Relaxed structures from a DFT study of interstitial Mg at the threading edge (a-type) dislocation in GaN (P63mc)

They can include metastable forms and reference structures, such as a clean host or a free molecule. Learned potentials proposed many of the starting structures, and made any amorphous part.

The defect in the dipole's cell (Ga340MgN340), relaxed in r2SCAN:
681
Lattice="27.1054 0 -0.0001 1.511 27.6512 -0.0001 0 0 10.3674" pbc="T T T"
Ga 16.188 1.614 0.002
Ga 19.521 1.552 0.002
Ga 22.863 1.607 0.002
Ga 12.819 1.772 0.002
Ga 26.25 1.761 0.002
Ga 2.558 1.946 0.002
Ga 9.425 1.954 0.002
Ga 5.995 2.131 -0.001
Ga 17.884 4.293 -0.001
Ga 21.162 4.282 -0.001
Ga 4.122 4.74 0.002
Ga 7.867 4.756 0.002
Ga 17.976 9.811 -0.001
Ga 14.91 9.938 0
Ga 24.162 9.856 0
Ga 27.195 10.041 0
Ga 11.895 10.125 0.001
Ga 16.489 12.682 -0.001
Ga 13.496 12.887 -0.001
Ga 10.524 13.117 0
Ga 7.514 13.28 -0.001
Ga 12.068 15.854 0.001
Ga 2.905 15.966 0.001
Ga 5.972 16.05 0.002
Ga 9.042 16.008 0.003
Ga 13.656 18.6 0.002
Ga 1.312 18.68 0.001
Ga 10.602 18.745 0.004
Ga 4.396 18.794 0.003
Ga 7.505 18.814 0.004
Ga 18.37 21.064 -0.001
Ga 15.369 21.314 0.011
Ga 26.699 21.364 0.011
Ga 2.731 21.502 0.005
Ga 9.095 21.55 0.004
Ga 12.257 21.46 0.005
Ga 5.911 21.566 0.004
Ga 21.042 23.776 0.032
Ga 17.495 23.901 0.012
Ga 24.584 23.928 0.012
Ga 14.11 24.1 0.005
Ga 27.984 24.128 0.005
Ga 10.791 24.243 0.003
Ga 4.214 24.261 0.003
Ga 7.506 24.299 0.003
Ga 19.333 26.498 0.006
Ga 22.736 26.503 0.006
Ga 15.93 26.666 0.006
Ga 26.154 26.675 0.006
Ga 2.454 26.859 0.004
Ga 12.543 26.852 0.004
Ga 5.839 27.008 0.002
Ga 9.172 27.005 0.002
N 17.978 9.818 1.945
N 21.077 9.784 1.943
N 24.169 9.862 1.943
N 14.906 9.951 1.947
N 11.878 10.14 1.946
N 27.21 10.052 1.943
N 3.036 10.373 1.924
N 8.943 10.414 1.925
N 5.989 10.647 1.901
N 19.525 12.566 1.932
N 22.573 12.588 1.932
N 16.5 12.702 1.94
N 25.583 12.775 1.938
N 13.506 12.909 1.944
N 1.438 13.063 1.936
N 10.531 13.13 1.939
N 4.439 13.289 1.93
N 7.526 13.31 1.931
N 21.036 15.3 1.905
N 18.04 15.428 1.93
N 24.027 15.474 1.929
N 15.074 15.677 1.941
N 26.981 15.778 1.937
N 12.081 15.875 1.943
N 2.892 15.987 1.939
N 9.055 16.028 1.942
N 5.972 16.066 1.941
N 19.571 18.103 1.908
N 22.485 18.125 1.906
N 16.672 18.434 1.931
N 25.382 18.495 1.929
N 13.665 18.62 1.945
N 1.302 18.696 1.943
N 4.392 18.803 1.947
N 7.509 18.823 1.948
N 10.612 18.758 1.948
N 18.506 21.15 1.947
N 23.544 21.177 1.947
N 19.522 1.526 1.967
N 16.194 1.584 1.968
N 22.858 1.573 1.968
N 12.818 1.748 1.967
N 26.252 1.731 1.966
N 2.562 1.918 1.969
N 9.421 1.931 1.97
N 5.995 2.096 1.976
N 17.883 4.277 1.961
N 21.164 4.264 1.961
N 24.47 4.336 1.962
N 14.589 4.37 1.963
N 0.729 4.498 1.964
N 11.244 4.535 1.966
N 4.168 4.711 1.973
N 7.819 4.729 1.974
N 19.525 7.011 1.954
N 22.732 7.033 1.953
N 16.325 7.073 1.955
N 25.953 7.146 1.954
N 13.123 7.209 1.956
N 2.092 7.36 1.952
N 9.893 7.41 1.954
N 5.212 7.795 1.952
N 6.78 7.805 1.953
N 15.431 21.308 1.964
N 26.639 21.354 1.963
N 2.712 21.495 1.957
N 9.102 21.547 1.956
N 12.28 21.458 1.957
N 5.908 21.561 1.956
N 21.033 23.62 1.986
N 17.485 23.889 1.972
N 24.588 23.907 1.971
N 14.113 24.074 1.965
N 27.98 24.096 1.965
N 4.211 24.238 1.963
N 10.796 24.224 1.963
N 7.507 24.282 1.963
N 19.349 26.451 1.976
N 22.718 26.453 1.976
N 15.934 26.639 1.97
N 26.15 26.642 1.969
N 2.451 26.826 1.967
N 12.547 26.824 1.968
N 5.834 26.98 1.969
N 9.177 26.98 1.969
Ga 19.87 19.924 2.454
Ga 22.184 19.945 2.453
Ga 17.85 0.67 2.595
Ga 21.194 0.67 2.595
Ga 14.469 0.829 2.596
Ga 24.59 0.829 2.596
Ga 0.892 1.011 2.597
Ga 11.082 1.011 2.597
Ga 4.31 1.182 2.594
Ga 7.679 1.182 2.594
Ga 16.219 3.437 2.594
Ga 19.521 3.379 2.594
Ga 22.83 3.424 2.593
Ga 12.883 3.59 2.594
Ga 26.185 3.57 2.594
Ga 2.483 3.758 2.598
Ga 9.499 3.774 2.598
Ga 5.995 3.974 2.599
Ga 17.91 6.123 2.593
Ga 21.135 6.109 2.592
Ga 14.688 6.216 2.593
Ga 24.372 6.179 2.592
Ga 0.527 6.335 2.591
Ga 11.451 6.377 2.592
Ga 3.817 6.534 2.593
Ga 8.176 6.554 2.595
Ga 16.404 8.916 2.595
Ga 19.52 8.852 2.593
Ga 22.648 8.873 2.593
Ga 25.755 8.983 2.595
Ga 13.325 9.054 2.596
Ga 1.699 9.186 2.597
Ga 10.291 9.243 2.597
Ga 4.611 9.551 2.59
Ga 7.378 9.567 2.59
Ga 21.057 11.615 2.589
Ga 17.98 11.652 2.591
Ga 24.129 11.695 2.591
Ga 14.944 11.795 2.594
Ga 27.152 11.895 2.592
Ga 11.944 11.992 2.593
Ga 3.008 12.194 2.592
Ga 8.972 12.235 2.593
Ga 5.988 12.402 2.592
Ga 19.513 14.385 2.582
Ga 22.573 14.407 2.582
Ga 16.494 14.536 2.59
Ga 25.585 14.607 2.589
Ga 13.518 14.758 2.591
Ga 1.443 14.893 2.59
Ga 10.525 14.962 2.593
Ga 4.45 15.093 2.594
Ga 7.506 15.114 2.595
Ga 21.036 17.089 2.565
Ga 18.046 17.248 2.58
Ga 24.022 17.294 2.578
Ga 15.112 17.523 2.588
Ga 26.953 17.614 2.587
Ga 12.1 17.711 2.593
Ga 2.874 17.808 2.594
Ga 5.956 17.886 2.595
Ga 9.046 17.85 2.595
Ga 16.91 20.247 2.611
Ga 25.152 20.302 2.61
Ga 13.809 20.449 2.598
Ga 1.164 20.517 2.598
Ga 4.328 20.629 2.595
Ga 10.668 20.587 2.595
Ga 7.503 20.65 2.595
Ga 19.109 22.905 2.597
Ga 22.958 22.928 2.598
Ga 15.729 23.123 2.593
Ga 26.352 23.163 2.594
Ga 2.582 23.32 2.593
Ga 12.413 23.286 2.593
Ga 5.871 23.392 2.593
Ga 9.137 23.379 2.593
Ga 21.033 25.54 2.605
Ga 17.588 25.72 2.6
Ga 24.486 25.735 2.6
Ga 14.194 25.904 2.597
Ga 27.899 25.923 2.597
Ga 4.175 26.074 2.595
Ga 7.506 26.122 2.594
Ga 10.83 26.063 2.594
N 17.914 6.125 4.546
N 21.128 6.113 4.546
N 14.713 6.215 4.545
N 24.347 6.183 4.544
N 0.445 6.326 4.541
N 11.536 6.363 4.542
N 3.56 6.492 4.522
N 8.439 6.511 4.523
N 19.517 8.844 4.537
N 16.406 8.905 4.538
N 22.642 8.865 4.537
N 13.342 9.038 4.538
N 25.739 8.971 4.535
N 1.661 9.166 4.531
N 10.333 9.219 4.534
N 4.539 9.536 4.502
N 7.453 9.552 4.503
N 17.97 11.634 4.531
N 21.056 11.6 4.529
N 24.138 11.678 4.529
N 14.938 11.779 4.535
N 27.157 11.88 4.532
N 11.941 11.972 4.536
N 3.005 12.188 4.522
N 8.978 12.229 4.524
N 5.989 12.367 4.512
N 19.502 14.357 4.515
N 22.586 14.38 4.515
N 16.49 14.526 4.528
N 25.592 14.598 4.526
N 13.51 14.739 4.535
N 1.45 14.884 4.529
N 10.518 14.951 4.534
N 4.456 15.077 4.528
N 7.5 15.097 4.529
N 21.038 17.026 4.483
N 18.076 17.25 4.508
N 23.996 17.297 4.507
N 15.132 17.511 4.534
N 26.935 17.607 4.531
N 12.107 17.702 4.539
N 2.867 17.801 4.536
N 9.044 17.842 4.539
N 5.952 17.88 4.537
N 20.237 19.875 4.462
N 21.821 19.888 4.462
N 28.208 20.518 4.55
N 4.308 20.632 4.548
N 10.686 20.587 4.549
N 7.501 20.653 4.547
N 17.847 0.69 4.562
N 21.197 0.692 4.562
N 14.471 0.85 4.56
N 24.587 0.854 4.559
N 0.889 1.037 4.56
N 11.084 1.034 4.561
N 4.314 1.214 4.564
N 7.675 1.212 4.564
N 19.52 3.392 4.555
N 22.828 3.441 4.554
N 16.22 3.451 4.555
N 12.891 3.603 4.555
N 26.176 3.588 4.554
N 2.469 3.772 4.562
N 9.514 3.784 4.562
N 5.996 4.033 4.575
N 17.095 20.244 4.554
N 24.971 20.301 4.552
N 13.873 20.446 4.551
N 19.196 22.934 4.563
N 22.873 22.956 4.563
N 15.767 23.134 4.56
N 26.315 23.178 4.559
N 2.568 23.336 4.555
N 12.427 23.298 4.556
N 5.866 23.406 4.553
N 9.14 23.391 4.554
N 21.033 25.568 4.576
N 17.598 25.735 4.567
N 24.475 25.753 4.566
N 14.201 25.924 4.561
N 27.891 25.947 4.561
N 4.175 26.1 4.559
N 7.505 26.142 4.558
N 10.829 26.085 4.56
Ga 4.885 7.713 5.087
Ga 7.111 7.728 5.088
Ga 19.521 1.55 5.185
Ga 16.189 1.611 5.185
Ga 22.861 1.603 5.185
Ga 12.82 1.771 5.186
Ga 26.249 1.759 5.186
Ga 2.557 1.943 5.186
Ga 9.426 1.952 5.186
Ga 5.995 2.129 5.183
Ga 17.884 4.292 5.183
Ga 21.162 4.281 5.183
Ga 14.595 4.385 5.181
Ga 24.464 4.356 5.181
Ga 0.709 4.513 5.179
Ga 11.265 4.546 5.179
Ga 4.121 4.739 5.186
Ga 7.867 4.756 5.186
Ga 19.523 7.016 5.182
Ga 22.718 7.039 5.181
Ga 16.337 7.076 5.181
Ga 25.908 7.149 5.179
Ga 13.169 7.208 5.18
Ga 1.944 7.354 5.18
Ga 10.044 7.4 5.181
Ga 17.975 9.811 5.184
Ga 21.074 9.78 5.183
Ga 14.912 9.943 5.184
Ga 24.163 9.856 5.184
Ga 27.193 10.046 5.183
Ga 11.896 10.127 5.184
Ga 3.012 10.373 5.179
Ga 8.969 10.412 5.18
Ga 5.99 10.571 5.168
Ga 19.519 12.553 5.182
Ga 22.578 12.576 5.182
Ga 16.496 12.694 5.182
Ga 25.588 12.768 5.181
Ga 13.5 12.892 5.183
Ga 1.445 13.055 5.182
Ga 10.526 13.119 5.184
Ga 4.452 13.262 5.183
Ga 7.514 13.282 5.183
Ga 21.038 15.271 5.181
Ga 18.051 15.427 5.178
Ga 24.019 15.474 5.177
Ga 15.073 15.659 5.183
Ga 26.985 15.765 5.182
Ga 12.075 15.858 5.186
Ga 2.899 15.969 5.185
Ga 9.045 16.01 5.187
Ga 5.97 16.051 5.186
Ga 19.645 18.106 5.163
Ga 22.416 18.127 5.165
Ga 16.718 18.405 5.19
Ga 25.34 18.469 5.19
Ga 13.687 18.6 5.189
Ga 1.283 18.68 5.188
Ga 10.615 18.744 5.189
Ga 4.384 18.794 5.188
Ga 7.506 18.814 5.188
Ga 18.827 21.1 5.184
Ga 23.232 21.126 5.182
Ga 15.541 21.289 5.181
Ga 26.533 21.338 5.181
Ga 2.676 21.494 5.186
Ga 9.109 21.546 5.187
Ga 12.316 21.451 5.186
Ga 5.899 21.562 5.186
Ga 21.032 23.683 5.195
Ga 17.514 23.889 5.198
Ga 24.56 23.911 5.198
Ga 14.129 24.082 5.189
Ga 27.964 24.108 5.189
Ga 10.8 24.235 5.187
Ga 4.206 24.252 5.187
Ga 7.506 24.293 5.186
Ga 19.342 26.486 5.188
Ga 22.725 26.489 5.188
Ga 15.935 26.661 5.19
Ga 26.147 26.668 5.19
Ga 12.548 26.845 5.188
Ga 2.449 26.851 5.188
Ga 5.837 27.003 5.186
Ga 9.174 27.001 5.186
N 17.883 4.277 7.145
N 21.164 4.264 7.144
N 24.47 4.337 7.145
N 14.589 4.37 7.146
N 0.729 4.498 7.148
N 11.245 4.535 7.149
N 19.525 7.011 7.137
N 22.732 7.033 7.137
N 16.325 7.074 7.138
N 25.953 7.146 7.138
N 13.123 7.21 7.14
N 2.091 7.36 7.136
N 9.893 7.41 7.138
N 5.212 7.795 7.135
N 6.78 7.805 7.136
N 17.978 9.818 7.129
N 21.077 9.785 7.127
N 24.169 9.863 7.127
N 14.906 9.951 7.13
N 11.878 10.14 7.129
N 27.21 10.053 7.125
N 3.036 10.373 7.107
N 8.943 10.414 7.109
N 5.988 10.647 7.084
N 19.525 12.568 7.117
N 22.572 12.59 7.116
N 16.501 12.703 7.122
N 25.583 12.776 7.119
N 13.506 12.91 7.127
N 1.438 13.063 7.119
N 10.531 13.131 7.122
N 4.439 13.289 7.113
N 7.527 13.31 7.114
N 21.036 15.306 7.103
N 18.041 15.431 7.108
N 24.026 15.477 7.106
N 15.074 15.678 7.125
N 26.981 15.779 7.121
N 12.081 15.875 7.127
N 2.891 15.987 7.123
N 9.055 16.028 7.125
N 5.972 16.066 7.124
N 19.569 18.121 7.069
N 22.487 18.142 7.07
N 16.674 18.43 7.122
N 25.381 18.491 7.121
N 13.667 18.619 7.129
N 1.301 18.695 7.127
N 4.392 18.803 7.13
N 7.509 18.823 7.131
N 10.612 18.758 7.131
N 18.564 21.136 7.096
N 23.487 21.161 7.095
N 15.442 21.311 7.12
N 26.627 21.355 7.119
N 2.708 21.495 7.133
N 9.103 21.547 7.137
N 12.284 21.458 7.134
N 5.907 21.561 7.136
N 14.117 24.071 7.149
N 27.977 24.093 7.149
N 4.21 24.237 7.146
N 10.797 24.223 7.147
N 7.507 24.281 7.146
N 19.522 1.527 7.151
N 16.194 1.585 7.152
N 22.857 1.573 7.151
N 12.819 1.747 7.151
N 26.251 1.73 7.15
N 2.562 1.918 7.152
N 9.421 1.931 7.153
N 5.995 2.095 7.159
N 4.168 4.71 7.157
N 7.819 4.728 7.158
N 21.032 23.623 7.178
N 17.497 23.876 7.166
N 24.576 23.895 7.165
N 19.349 26.453 7.159
N 22.718 26.454 7.159
N 15.936 26.636 7.155
N 26.147 26.639 7.154
N 2.45 26.825 7.15
N 12.548 26.823 7.151
N 5.834 26.98 7.152
N 9.177 26.979 7.152
Ga 21.035 17.113 7.744
Ga 16.925 20.258 7.749
Ga 25.136 20.313 7.75
Ga 17.85 0.669 7.776
Ga 21.194 0.669 7.776
Ga 14.471 0.827 7.779
Ga 24.588 0.827 7.779
Ga 0.892 1.01 7.78
Ga 11.082 1.011 7.78
Ga 4.31 1.182 7.777
Ga 7.679 1.182 7.777
Ga 16.219 3.437 7.777
Ga 19.521 3.379 7.777
Ga 22.83 3.423 7.776
Ga 12.883 3.59 7.777
Ga 26.185 3.57 7.777
Ga 2.483 3.758 7.782
Ga 9.499 3.774 7.782
Ga 5.995 3.974 7.782
Ga 17.91 6.123 7.776
Ga 21.135 6.109 7.776
Ga 14.688 6.216 7.776
Ga 24.372 6.179 7.775
Ga 0.526 6.335 7.775
Ga 11.451 6.377 7.775
Ga 3.817 6.534 7.776
Ga 8.176 6.554 7.778
Ga 16.404 8.917 7.778
Ga 19.52 8.852 7.777
Ga 22.648 8.873 7.777
Ga 25.755 8.984 7.778
Ga 13.325 9.054 7.779
Ga 1.699 9.186 7.78
Ga 10.291 9.243 7.781
Ga 4.611 9.551 7.774
Ga 7.378 9.567 7.774
Ga 21.057 11.616 7.773
Ga 17.98 11.653 7.775
Ga 24.129 11.696 7.775
Ga 14.945 11.796 7.776
Ga 27.151 11.895 7.774
Ga 11.944 11.992 7.776
Ga 3.008 12.194 7.775
Ga 8.972 12.235 7.776
Ga 5.988 12.402 7.776
Ga 19.51 14.388 7.769
Ga 22.575 14.41 7.769
Ga 16.496 14.538 7.772
Ga 25.583 14.609 7.77
Ga 13.517 14.758 7.775
Ga 1.443 14.893 7.774
Ga 10.525 14.962 7.777
Ga 4.45 15.093 7.778
Ga 7.506 15.114 7.778
Ga 18.056 17.253 7.768
Ga 24.013 17.298 7.768
Ga 15.111 17.523 7.775
Ga 26.954 17.613 7.776
Ga 12.1 17.712 7.777
Ga 2.874 17.808 7.778
Ga 5.956 17.886 7.778
Ga 9.046 17.851 7.778
Ga 19.877 19.92 7.783
Ga 22.176 19.942 7.782
Ga 1.157 20.52 7.767
Ga 13.816 20.453 7.767
Ga 4.327 20.629 7.773
Ga 10.67 20.588 7.773
Ga 7.503 20.651 7.775
Ga 19.138 22.878 7.784
Ga 22.93 22.902 7.782
Ga 15.733 23.117 7.774
Ga 26.348 23.158 7.774
Ga 2.581 23.319 7.774
Ga 12.414 23.285 7.774
Ga 5.871 23.392 7.775
Ga 9.137 23.379 7.775
Ga 21.033 25.533 7.761
Ga 17.593 25.712 7.777
Ga 24.482 25.728 7.777
Ga 14.195 25.903 7.777
Ga 27.897 25.922 7.777
Ga 4.175 26.074 7.777
Ga 7.506 26.122 7.776
Ga 10.83 26.062 7.777
N 17.846 0.694 9.745
N 21.199 0.697 9.745
N 14.471 0.852 9.743
N 24.587 0.857 9.742
N 0.891 1.042 9.743
N 11.083 1.038 9.744
N 4.314 1.217 9.748
N 7.674 1.215 9.748
N 19.52 3.393 9.738
N 22.828 3.443 9.738
N 16.22 3.452 9.738
N 12.891 3.604 9.739
N 26.176 3.589 9.738
N 2.47 3.774 9.745
N 9.513 3.785 9.746
N 17.915 6.125 9.73
N 21.128 6.113 9.729
N 14.713 6.215 9.729
N 24.346 6.183 9.728
N 0.445 6.326 9.725
N 11.535 6.363 9.726
N 3.561 6.492 9.705
N 8.439 6.51 9.706
N 19.518 8.844 9.721
N 16.406 8.905 9.722
N 22.642 8.865 9.72
N 13.341 9.035 9.721
N 25.738 8.97 9.719
N 1.663 9.163 9.715
N 10.332 9.218 9.717
N 4.54 9.534 9.685
N 7.453 9.55 9.686
N 17.972 11.634 9.715
N 21.056 11.601 9.712
N 24.136 11.678 9.713
N 14.932 11.77 9.718
N 27.163 11.872 9.714
N 11.937 11.968 9.719
N 3.008 12.184 9.706
N 8.977 12.226 9.708
N 5.99 12.364 9.695
N 19.502 14.365 9.702
N 22.585 14.387 9.701
N 16.471 14.503 9.71
N 25.611 14.576 9.708
N 13.499 14.731 9.718
N 1.461 14.875 9.712
N 10.513 14.947 9.717
N 4.461 15.073 9.711
N 7.499 15.094 9.712
N 21.037 17.082 9.669
N 18.012 17.198 9.694
N 24.057 17.246 9.694
N 15.086 17.493 9.717
N 26.979 17.589 9.715
N 12.084 17.695 9.722
N 2.888 17.794 9.719
N 9.037 17.838 9.721
N 5.958 17.876 9.72
N 19.562 19.827 9.688
N 22.492 19.859 9.689
N 16.775 20.243 9.697
N 25.283 20.306 9.697
N 13.765 20.447 9.724
N 1.205 20.519 9.722
N 4.34 20.631 9.727
N 10.652 20.586 9.728
N 7.5 20.652 9.728
N 15.737 23.142 9.747
N 26.346 23.189 9.746
N 2.583 23.343 9.739
N 12.412 23.304 9.74
N 5.87 23.409 9.737
N 9.135 23.394 9.737
N 21.034 25.594 9.745
N 17.597 25.736 9.747
N 24.479 25.759 9.746
N 14.194 25.935 9.743
N 27.898 25.959 9.742
N 4.178 26.106 9.742
N 7.505 26.146 9.741
N 10.826 26.091 9.743
N 5.996 4.034 9.758
N 19.187 22.87 9.772
N 22.891 22.905 9.769
Ga 4.885 7.712 10.27
Ga 7.111 7.727 10.272
Ga 21.038 15.303 10.347
Ga 19.568 18.09 10.348
Ga 22.489 18.118 10.346
Ga 14.594 4.386 10.365
Ga 24.464 4.357 10.365
Ga 0.71 4.514 10.363
Ga 11.264 4.546 10.363
Ga 19.523 7.017 10.366
Ga 22.718 7.04 10.365
Ga 16.337 7.076 10.365
Ga 25.908 7.149 10.363
Ga 13.168 7.207 10.363
Ga 1.945 7.352 10.364
Ga 10.043 7.399 10.364
Ga 21.074 9.781 10.366
Ga 3.013 10.37 10.363
Ga 8.968 10.411 10.363
Ga 5.99 10.57 10.351
Ga 19.522 12.558 10.364
Ga 22.576 12.58 10.364
Ga 25.595 12.756 10.365
Ga 1.448 13.049 10.365
Ga 4.454 13.259 10.366
Ga 18.027 15.403 10.363
Ga 24.043 15.451 10.362
Ga 15.06 15.648 10.364
Ga 26.997 15.754 10.363
Ga 16.666 18.393 10.353
Ga 25.389 18.46 10.352
Mg 21.015 20.946 10.361
Ga 23.677 21.104 10.365
